Relaxed structures: P-3m1 Nd2O2Se(0001) on Pmn21 Cu2HgSiSe4(010)

4 cells of Nd2O2Se(0001) on 1 of Cu2HgSiSe4(010), with [1-100] along [001]; the film is strained by +0.3% and −4.9% in the plane and +2.3% along its normal. The learned potential PET-MAD placed the film on the substrate, for up to three pairs of terminations. DFT then relaxed up to 6 Å on each side of the interface, with the rest of the substrate held and the rest of the film rigid, and the same atoms of each slab alone.

The interface (16 Cu, 8 Hg, 24 Nd, 24 O, 44 Se and 8 Si atoms), relaxed in r2SCAN+rVV10:
124
Lattice="6.5741 0 0 0 8.0027 0 0 0 60.48" pbc="T T F"
Se 0.906 2.204 6.694
Se 0.906 5.802 6.696
Se 4.384 3.998 7.424
Cu 3.06 2.074 7.567
Cu 3.062 5.92 7.564
Si 0.088 4.004 7.832
Hg 0.127 0.005 7.988
Se 3.989 7.999 8.129
Hg 3.29 3.996 9.959
Se 0.615 4.004 10.083
Si 3.332 -0.001 10.315
Se 1.048 0 10.513
Cu 0.007 2.009 11.26
Cu 0.007 5.994 11.26
Se 4.195 1.814 11.391
Se 4.195 6.189 11.391
Se 0.908 2.187 13.505
Se 0.908 5.815 13.505
Cu 3.294 1.993 13.636
Cu 3.294 6.01 13.636
Se 4.335 4.001 14.406
Si 0.053 4.001 14.622
Se 3.908 0 14.817
Hg 6.564 0 14.807
Se 0.621 4.001 16.851
Hg 3.277 4.001 16.861
Si 3.34 0 17.045
Se 1.048 0 17.261
Cu 0.007 2.009 18.032
Cu 0.007 5.994 18.032
Se 4.195 1.814 18.163
Se 4.195 6.189 18.163
Se 0.908 2.187 20.277
Se 0.908 5.815 20.277
Cu 3.294 1.993 20.408
Cu 3.294 6.01 20.408
Se 4.335 4.001 21.179
Si 0.053 4.001 21.395
Se 3.908 0 21.589
Hg 6.564 0 21.579
Se 0.621 4.001 23.623
Hg 3.277 4.001 23.633
Si 3.34 0 23.818
Se 1.048 0 24.034
Cu 0.007 2.009 24.804
Cu 0.007 5.994 24.804
Se 4.195 1.814 24.935
Se 4.195 6.189 24.935
Se 0.908 2.187 27.049
Se 0.908 5.815 27.049
Cu 3.279 1.982 27.164
Cu 3.279 6.021 27.164
Se 4.356 4.002 27.839
Si 0.057 4.001 28.188
Se 3.911 0 28.3
Hg 6.568 0 28.354
Hg 3.267 4.003 30.239
Si 3.347 0.002 30.52
Se 0.624 4.003 30.452
Se 1.046 0.002 30.813
Se 4.171 1.857 31.549
Se 4.171 6.149 31.549
Cu 0.041 2.021 31.691
Cu 0.041 5.985 31.691
O 0.321 2.029 33.684
O 0.321 5.978 33.684
O 3.626 4.003 33.865
O 3.599 0.002 33.996
Nd 5.814 0.002 34.347
Nd 2.575 2.01 34.36
Nd 5.816 4.003 34.395
Nd 2.575 5.998 34.36
Se 1.423 0.002 36.426
Se 4.756 2.003 36.431
Se 1.45 4.004 36.429
Se 4.756 6.004 36.431
Nd 3.654 0.002 38.481
Nd 0.37 2.002 38.487
Nd 3.658 4.004 38.485
Nd 0.37 6.005 38.487
O 5.89 0.002 39.121
O 2.603 2.003 39.121
O 5.89 4.003 39.121
O 2.603 6.004 39.121
O 3.622 0.004 40.89
O 0.335 2.005 40.89
O 3.622 4.006 40.89
O 0.335 6.006 40.89
Nd 5.853 0.004 41.527
Nd 2.566 2.004 41.527
Nd 5.853 4.005 41.527
Nd 2.566 6.006 41.527
Se 1.469 0.002 43.598
Se 4.756 2.002 43.598
Se 1.469 4.003 43.598
Se 4.756 6.004 43.598
Nd 3.658 0.001 45.668
Nd 0.371 2.002 45.668
Nd 3.658 4.003 45.668
Nd 0.371 6.003 45.668
O 5.89 0.002 46.305
O 2.603 2.003 46.305
O 5.89 4.003 46.305
O 2.603 6.004 46.305
O 3.622 0.004 48.074
O 0.335 2.005 48.074
O 3.622 4.006 48.074
O 0.335 6.006 48.074
Nd 5.853 0.004 48.712
Nd 2.566 2.004 48.712
Nd 5.853 4.005 48.712
Nd 2.566 6.006 48.712
Se 1.493 0.003 50.849
Se 4.78 2.003 50.849
Se 1.493 4.004 50.849
Se 4.78 6.005 50.849
Nd 0.407 2 52.981
Nd 3.694 4 52.981
Nd 0.407 6.001 52.981
Nd 3.694 8.002 52.981
O 2.629 1.998 53.604
O 5.916 3.999 53.604
O 2.629 6 53.604
O 5.916 8.001 53.604

The strained slab of P-3m1 Nd2O2Se(0001) alone (24 Nd, 24 O and 12 Se atoms), relaxed in r2SCAN+rVV10:
60
Lattice="6.5741 0 0 0 8.0027 0 0 0 33.6" pbc="T T F"
O 3.574 0.005 6.975
O 0.287 2.006 6.975
O 3.574 4.007 6.975
O 0.287 6.007 6.975
Nd 5.796 0.005 7.593
Nd 2.509 2.006 7.593
Nd 5.796 4.006 7.593
Nd 2.509 6.007 7.593
Se 1.426 0.006 9.653
Se 4.713 2.006 9.653
Se 1.426 4.007 9.653
Se 4.713 6.008 9.653
Nd 3.631 0.006 11.713
Nd 0.343 2.007 11.713
Nd 3.631 4.007 11.713
Nd 0.343 6.008 11.713
O 5.865 0.006 12.348
O 2.578 2.006 12.348
O 5.865 4.007 12.348
O 2.578 6.008 12.348
O 3.597 0.008 14.117
O 0.31 2.008 14.117
O 3.597 4.009 14.117
O 0.31 6.01 14.117
Nd 5.828 0.007 14.755
Nd 2.541 2.008 14.755
Nd 5.828 4.009 14.755
Nd 2.541 6.009 14.755
Se 1.444 0.005 16.825
Se 4.731 2.006 16.825
Se 1.444 4.006 16.825
Se 4.731 6.007 16.825
Nd 3.633 0.005 18.896
Nd 0.346 2.006 18.896
Nd 3.633 4.006 18.896
Nd 0.346 6.007 18.896
O 5.865 0.006 19.533
O 2.578 2.006 19.533
O 5.865 4.007 19.533
O 2.578 6.008 19.533
O 3.597 0.008 21.302
O 0.31 2.008 21.302
O 3.597 4.009 21.302
O 0.31 6.01 21.302
Nd 5.828 0.007 21.939
Nd 2.541 2.008 21.939
Nd 5.828 4.009 21.939
Nd 2.541 6.009 21.939
Se 1.468 0.006 24.077
Se 4.755 2.007 24.077
Se 1.468 4.008 24.077
Se 4.755 6.008 24.077
Nd 3.669 0.003 26.209
Nd 0.382 2.003 26.209
Nd 3.669 4.004 26.209
Nd 0.382 6.005 26.209
O 5.891 0.002 26.831
O 2.603 2.002 26.831
O 5.891 4.003 26.831
O 2.603 6.003 26.831
